Relaxed structures from a DFT study of an O vacancy near the interface of amorphous Al2O3 on amorphous InGaZnO4

They can include metastable forms and reference structures, such as a clean host or a free molecule. Learned potentials proposed many of the starting structures, and made any amorphous part.

A periodic cell (Al104Ga40In40O315Zn40, charge +1, net moment 1 μB), relaxed in HSE06:
539
Lattice="11 11 0 -11 11 0 0 0 25.6374" pbc="T T T"
O -3.417 9.474 0.215
O 7.591 9.463 0.208
O 0.3 9.916 0.213
O 0.251 20.902 0.217
Ga -2.694 3.746 0.309
Ga -2.681 14.768 0.291
In 2.589 3.965 0.475
In 2.597 14.936 0.481
O -5.309 7.185 0.627
O 5.708 7.183 0.624
Zn -4.069 11.247 0.64
Zn 6.96 11.232 0.694
Zn 3.6 11.533 0.704
Zn -7.475 11.557 0.654
In -1.579 9.087 1.034
O -2.015 5.316 1.09
In -7.432 7.511 1.055
In 3.598 7.519 1.074
O 1.412 7.705 1.123
Ga -5.307 16.305 1.065
O -2.011 16.342 1.06
Ga 5.688 16.3 1.067
O 1.386 18.719 1.119
In -1.591 20.065 1.052
In -0.043 6.133 1.162
O -5.171 14.242 1.152
O 5.864 14.22 1.172
In -0.034 17.137 1.17
O 3.842 5.398 1.287
O 3.836 16.391 1.279
O -1.919 2.668 1.614
Zn -0.008 2.877 1.608
O -7.68 9.826 1.575
O 3.351 9.794 1.594
O -7.97 13.216 1.615
O 3.101 13.21 1.647
O -1.903 13.697 1.597
Zn -0.001 13.894 1.615
O 0.377 0.94 1.714
O 0.416 11.969 1.723
Zn 1.471 9.638 1.827
Zn -9.558 9.652 1.819
O 0.917 4.467 2.172
O 0.93 15.47 2.186
O -5.188 11.291 2.302
O 5.795 11.285 2.328
O -2.19 10.588 2.44
O -1.358 7.546 2.512
O 8.761 10.578 2.462
Ga -5.197 13.115 2.537
O -1.372 18.539 2.53
Ga 5.788 13.107 2.571
O -4.632 5.56 2.856
Zn -2.561 5.801 2.941
O -4.621 16.576 2.853
Zn -2.573 16.809 2.908
O -6.725 7.699 3.052
O 4.292 7.695 3.091
Ga -0.628 11.301 3.062
Ga 10.331 11.299 3.064
Ga -8.173 13.031 3.415
Ga 2.842 13.011 3.437
Zn -2.178 2.855 3.51
O 0.402 9.729 3.483
In -6.754 9.881 3.454
In 4.261 9.873 3.482
Zn -2.157 13.88 3.502
O 0.357 20.718 3.473
O 1.039 6.718 3.682
O 1.002 17.698 3.712
O 7.137 13.046 3.833
O -3.839 13.062 3.773
O -6.414 13.677 3.838
Ga 1.333 4.876 3.95
Ga -0.273 7.983 3.944
O 4.59 13.665 3.894
Zn -6.023 15.686 3.957
Zn 4.978 15.675 3.984
Ga 1.331 15.857 3.973
Ga -0.299 18.979 3.979
In -3.641 10.909 4.071
In 7.355 10.899 4.144
O 2.896 11.339 4.137
O -8.114 11.362 4.126
Zn 2.836 18.105 4.193
O -1.704 4.532 4.269
Zn 2.849 7.124 4.25
In -4.995 7.324 4.258
In 5.992 7.326 4.325
O -1.724 15.572 4.255
O 1.628 3.011 4.359
O -4.993 9.382 4.381
O 6 9.385 4.445
O 1.639 13.993 4.365
O -0.917 1.452 4.475
O 3.194 5.195 4.549
O -0.891 12.46 4.463
O 3.189 16.184 4.568
O -3.116 6.886 4.983
Zn -9.435 10.194 4.99
Zn 1.594 10.175 5.038
O -3.124 17.937 5.032
O -8.095 8.818 5.063
O 2.95 8.817 5.148
O -2.283 10.055 5.447
O 8.709 10.055 5.52
Ga -5.329 13.413 5.462
Ga 5.695 13.391 5.508
O -4.851 15.204 5.504
O 6.148 15.2 5.536
Zn 0.069 2.983 5.642
O -0.383 8.12 5.74
Zn 0.122 13.939 5.659
O -0.392 19.13 5.785
O 0.822 4.923 5.859
O -4.454 11.883 5.872
O 0.837 15.881 5.888
In -2.819 16.03 5.929
In -2.778 4.989 5.955
O 6.55 11.86 5.962
O -5.939 6.83 6.103
O 5.069 6.833 6.191
In 2.746 4.047 6.34
In -1.246 11.515 6.424
In 2.78 15.027 6.375
In -2.373 8.222 6.528
In 9.718 11.553 6.476
O -6.915 13.32 6.52
O 4.128 13.314 6.6
In -2.388 19.234 6.618
Zn 0.251 6.542 6.716
O -10.237 10.737 6.685
O 0.807 10.728 6.742
Zn 0.233 17.501 6.708
In -7.199 8.257 6.846
O -1.326 2.612 7.032
In 3.832 8.272 6.953
Zn -8.343 11.955 6.989
O -1.261 13.575 7.025
Zn 2.738 11.921 7.128
O 1.428 2.554 7.158
O -6.874 10.387 7.155
O 1.49 13.514 7.183
O -1.641 6.308 7.359
O 4.139 10.369 7.353
Zn 5.611 16.368 7.355
O -1.642 17.303 7.374
Zn -5.41 16.401 7.476
O 1.709 7.667 7.645
In -4.682 10.833 7.587
O 1.69 18.653 7.577
In 6.332 10.793 7.695
O -3.6 4.417 7.793
O -3.949 8.86 7.791
O -3.613 15.465 7.783
Ga 0.718 20.245 7.81
O 7.023 8.792 7.901
Ga 0.82 9.29 7.928
O 3.935 4.48 7.981
O 3.973 15.486 8.028
O -2.601 11.429 8.08
O 8.397 11.406 8.156
In -2.923 13.568 8.414
O -4.945 12.916 8.544
In 8.042 13.539 8.524
Ga -6.649 13.705 8.473
O -0.88 9.054 8.641
Ga 4.39 13.698 8.567
O 6.042 12.835 8.679
O -0.92 20.025 8.685
In 0.179 3.021 8.785
In 0.252 14.017 8.785
O -6.848 8.332 8.93
Zn -2.46 5.498 9
Ga -7.219 10.236 8.995
O -7.752 12.174 9.005
Zn -2.468 16.517 9.008
O 4.137 8.274 9.054
O 3.295 12.171 9.147
O -9.095 9.778 9.206
Ga 3.837 10.187 9.238
O -5.107 6.101 9.271
O 1.938 9.78 9.381
O 5.885 6.025 9.458
In -4.767 8.126 9.543
Zn 2.232 18.655 9.545
O -0.128 1.118 9.581
Zn 2.271 7.514 9.616
O -1.581 14.784 9.587
O -1.608 3.783 9.657
In 6.214 8.083 9.705
O -5.471 10.458 9.742
O -0.105 12.183 9.718
O 5.618 10.322 9.908
In -1.666 10.877 9.87
O 1.611 3.855 10.026
In 9.307 10.887 9.993
Zn -9.411 11.503 10.021
O 1.68 14.885 10.008
Ga -1.004 7.883 10.134
O -2.676 7.051 10.21
Zn 1.618 11.521 10.166
Ga -1.063 18.883 10.204
O -6.516 14.321 10.348
Ga 4.658 16.285 10.331
O -2.679 17.953 10.331
O 0.488 6.889 10.427
Zn -4.878 12.411 10.443
O 4.524 14.428 10.391
O 0.501 17.995 10.446
Ga 4.703 5.16 10.556
Zn 6.092 12.211 10.58
O -2.924 12.461 10.565
O 8.038 12.478 10.605
O 3.184 17.424 10.731
O 3.222 6.328 10.845
Ga 2.814 2.933 11.137
Ga 2.866 14.001 11.189
O -1.195 9.396 11.265
O -1.375 20.343 11.368
In 1.156 5.251 11.633
O -7.821 9.262 11.602
In -1.724 13.811 11.573
In 1.26 16.371 11.555
Zn -6.261 10.402 11.705
O -8.85 12.308 11.662
In -1.868 2.812 11.754
O -5.245 8.621 11.78
O 2.157 12.415 11.759
Zn -3.452 6.254 11.925
O 3.356 9.275 11.923
O -5.603 6.003 12.032
Ga -6.844 7.503 11.973
O 5.833 8.257 12.013
Zn -3.532 17.108 12.037
Ga 4.174 7.336 12.128
O -5.697 12.156 12.124
O -0.077 14.802 12.156
O -0.087 3.595 12.298
O 5.368 5.628 12.297
O 5.209 12.165 12.267
O -2.919 4.522 12.424
Zn 4.954 10.261 12.383
O 2.798 4.117 12.514
O -3.005 15.279 12.473
O 2.876 15.275 12.496
O -0.912 1.002 12.805
O -0.87 12.249 12.928
Ga 0.896 1.261 13.001
Ga -1.192 8.944 13.041
Ga -8.967 9.064 13.021
O -2.771 7.87 13.057
Ga 0.982 12.265 13.147
Ga -1.351 19.912 13.18
O -2.758 18.639 13.313
Ga -4.335 8.663 13.426
Ga 2.25 9.077 13.394
Zn 4.419 15.844 13.415
O 0.404 19.218 13.402
O 0.494 8.254 13.468
O 3.087 18.526 13.485
O 3.151 7.303 13.597
Zn 4.237 4.412 13.686
O 0.526 5.567 13.657
Ga -4.945 12.426 13.749
Ga 5.925 12.988 13.7
O 7.768 13.155 13.747
O 0.715 16.58 13.684
Ga 6.619 8.344 13.796
O -9.428 10.666 13.816
Al 0.114 14.978 13.892
O 1.483 10.727 13.996
Al 0.01 3.941 14.087
Al -3.28 4.067 14.089
O 6.214 10.107 14.067
O -4.89 10.509 14.085
O 5.864 14.787 14.07
O -3.3 13.132 14.191
Al -3.008 14.924 14.174
O 0.964 2.452 14.352
O 1.112 13.627 14.352
O -1.598 9.946 14.502
Al 0.522 6.936 14.682
O -5.508 8.059 14.739
O 9.534 9.898 14.712
O -5.928 13.672 14.65
Al 0.612 17.956 14.673
In 9.268 12.036 14.8
O -1.619 3.756 14.854
In -1.623 12.007 14.918
O -1.385 14.882 14.855
O -3.623 5.633 15.048
O -3.634 16.373 15.05
O 3.058 9.186 15.17
O -7.647 9.407 15.205
Al -5.936 9.704 15.216
Al -7.386 7.501 15.266
O 5.72 7.548 15.277
O 4.226 16.783 15.316
O 4.103 5.609 15.36
Al 3.549 7.442 15.371
O 5.287 12.401 15.376
Al -9.062 10.44 15.546
O -0.944 7.25 15.594
Al 1.927 10.412 15.749
Al 6.15 10.882 15.662
O 1.994 17.793 15.729
O -0.81 18.167 15.666
O 1.874 6.737 15.774
O 2.932 3.433 15.917
O 3.119 14.442 15.873
Al -5.218 16.745 15.927
Al -5.163 5.571 15.982
Al -1.238 9.029 15.992
Al 1.351 2.477 16.108
O 0.572 4.234 16.076
Al 2.289 5.039 16.148
Al 1.45 13.541 16.131
Al 2.488 16.076 16.135
Al -2.426 17.45 16.056
Al -2.549 6.547 16.216
O 7.776 11.303 16.211
Al -1.124 19.918 16.206
O 8.18 8.222 16.326
O -8.744 11.954 16.268
O 2.257 12.004 16.34
Al -6.455 13.932 16.349
O 0.613 20.549 16.317
O -2.855 8.333 16.428
O 0.378 9.694 16.428
O -0.429 12.898 16.421
O 0.755 15.276 16.387
O -0.472 1.839 16.486
Al 4.595 13.692 16.45
Al -1.2 3.564 16.679
O -2.681 10.883 16.718
Al -1.049 14.604 16.697
O 5.497 9.715 16.803
Al 6.54 8.238 16.95
O -5.461 9.906 16.85
O 5.742 15.016 16.863
O -5.272 15.167 16.87
O -2.051 5.113 17.21
O -2.93 13.722 17.182
O 8.084 13.787 17.244
O -2.073 16.087 17.166
O 3.9 7.607 17.302
O -7.04 7.681 17.259
Al -3.762 9.577 17.251
O -4.233 6.263 17.392
O -4.269 17.415 17.352
Al -3.678 15.247 17.622
Al -3.692 4.303 17.698
O 2.673 10.125 17.692
Al 4.143 9.267 17.842
O -8.159 10.16 17.783
Al 7.884 12.135 17.77
O -6.582 12.864 17.756
O 2.444 5.199 17.898
Al -6.71 9.256 17.935
Al -2.939 12.156 17.923
O 2.631 16.253 17.889
O 4.28 12.871 17.956
Al 1.105 20.573 18.042
O 1.558 2.532 18.055
Al -8.281 12.033 18.088
O 1.564 13.56 18.138
Al 0.902 9.59 18.153
Al 2.623 12.018 18.199
Al 2.67 6.858 18.377
Al 2.797 17.908 18.366
O -0.827 20.06 18.368
O -0.657 3.484 18.515
O -0.685 14.495 18.537
Al 1.187 15.341 18.538
Al -0.107 1.748 18.609
O 1.321 7.94 18.575
O 6.483 11.517 18.649
O 1.409 18.949 18.583
Al 1.115 4.262 18.704
O 6.769 8.49 18.712
O -4.394 11.473 18.692
O 9.327 11.769 18.715
O -4.034 8.747 18.782
O -0.82 9.143 18.75
O -10.136 11.156 18.803
Al -0.037 12.84 18.848
O 0.121 16.747 18.822
O 0.894 11.221 18.907
O 0.108 5.727 18.977
Al -3.787 6.959 19.024
O -1.601 11.945 19.017
Al -3.764 17.778 19.142
Al -1.565 5.026 19.245
Al -1.518 16.04 19.23
Al -0.274 18.421 19.234
O -2.073 6.826 19.282
Al -0.331 7.434 19.333
O -3.488 15.725 19.316
O -2.029 17.83 19.323
O -3.464 4.604 19.406
Al -5.812 12.503 19.397
Al 5.113 12.479 19.499
O 4.553 9.313 19.613
Al 9.495 10.246 19.579
O -6.346 9.321 19.695
Al 6.388 9.953 19.782
Al -1.479 10.375 19.825
O -7.552 11.91 19.798
O 3.344 11.835 19.929
O 3.455 6.72 19.955
Al -4.56 10.007 20.004
O 3.518 17.784 19.971
O 5.959 6.365 20.31
O -4.971 6.45 20.26
O 1.891 15.3 20.317
O 0.464 1.882 20.419
O 1.891 4.199 20.364
O -4.966 13.793 20.402
O 8.021 10.136 20.469
O 5.956 13.787 20.471
O 0.534 12.923 20.571
Al 4.858 7.74 20.732
O -2.959 10.306 20.7
Al -10.043 11.167 20.685
Al -6.097 7.762 20.815
O -8.884 9.787 20.828
Al 1.047 11.196 20.814
Al -4.831 15.61 20.774
Al 6.22 15.644 20.751
O 2.079 9.721 20.872
Al -7.215 10.512 20.93
O 5.591 11.319 20.883
O -5.415 11.386 20.904
O -1.185 15.707 20.948
O -1.224 4.708 20.974
Al 3.777 10.409 20.982
Al 2.982 16.502 21.048
O 0.149 18.471 20.959
O -0.536 21.283 21.017
Al 2.956 5.445 21.061
O 0.088 7.464 21.055
O -0.489 10.398 21.207
O 6.22 8.762 21.427
Al 1.288 2.961 21.483
O -4.722 8.796 21.522
Al 1.388 14.073 21.496
O 4.392 4.543 21.612
O 4.42 15.614 21.619
Al 0.064 5.763 21.831
Al 1.661 8.153 21.795
Al -4.373 12.677 21.824
Al 6.604 12.659 21.812
Al 0.099 16.793 21.811
Al 1.697 19.185 21.758
O -7.356 8.276 22.022
O 3.645 8.257 21.998
Al 7.605 9.609 22.104
O 1.865 17.315 22.147
O 1.842 6.266 22.15
O 8.266 13.342 22.239
O -3.805 4.873 22.302
Al -3.357 9.639 22.277
O -2.719 13.358 22.257
O -3.793 15.862 22.279
Al -2.136 4.185 22.401
Al -2.106 15.219 22.39
O -10.023 11.454 22.494
O -8.307 13.425 22.486
O 2.755 13.483 22.505
O 0.454 3.957 22.64
O 1.086 11.44 22.62
O 0.515 15.037 22.649
O -7.131 10.946 22.743
O 3.908 10.935 22.772
Al -0.4 21.216 22.836
Al -6.861 14.35 22.899
Al 4.206 14.402 22.905
Al -0.328 10.247 22.966
O 7.02 11.097 22.988
O -1.933 20.063 22.96
O -1.187 5.922 23.128
O -1.89 9.086 23.084
O -4.013 11.127 23.07
O -5.379 13.412 23.108
O 5.64 13.395 23.133
O -1.196 16.95 23.066
O 0.797 8.826 23.303
Al -8.556 11.829 23.285
Al 2.547 11.891 23.348
O 0.775 19.853 23.252
O 5.046 6.442 23.554
O -5.936 6.483 23.558
Al -6.846 7.93 23.649
Al 4.173 7.912 23.626
Al -4.401 5.771 23.715
Al 5.391 10.829 23.74
Al -5.663 10.856 23.747
Al -4.411 16.756 23.692
Al -1.687 7.446 23.795
Al -1.711 18.46 23.753
Al -2.271 12.746 23.876
Al 8.698 12.71 23.855
O 9.989 11.513 24.145
O -1.695 3.534 24.192
O -3.4 7.176 24.196
O 5.395 9.121 24.229
O -0.976 11.562 24.207
O -1.65 14.559 24.187
O -3.405 18.155 24.177
Al 0.089 3.926 24.326
O -5.637 9.149 24.262
Al 0.133 14.954 24.33
O -6.94 14.488 24.659
O 4.095 14.492 24.674
O 2.866 8.037 24.768
O 2.827 19.048 24.761
O -8.879 11.514 24.939
Al 1.079 8.378 25.028
O 2.202 11.57 25.002
Al 5.735 13.637 25.023
Al -5.277 13.672 25.004
Al 1.036 19.392 25
O -4.296 4.62 25.101
O -4.297 15.609 25.079
O 0.999 5.12 25.219
Al -4.438 8.224 25.197
Al 6.578 8.212 25.183
O -5.815 11.844 25.219
O 5.227 11.805 25.223
O 7.519 12.95 25.179
O -3.485 12.982 25.17
O 1.019 16.152 25.233
O -0.726 18.657 25.214
O 0.548 2.551 25.32
O -0.707 7.652 25.256
O 0.619 13.592 25.331
Al 0.415 0.729 25.476
Al 0.485 11.759 25.501
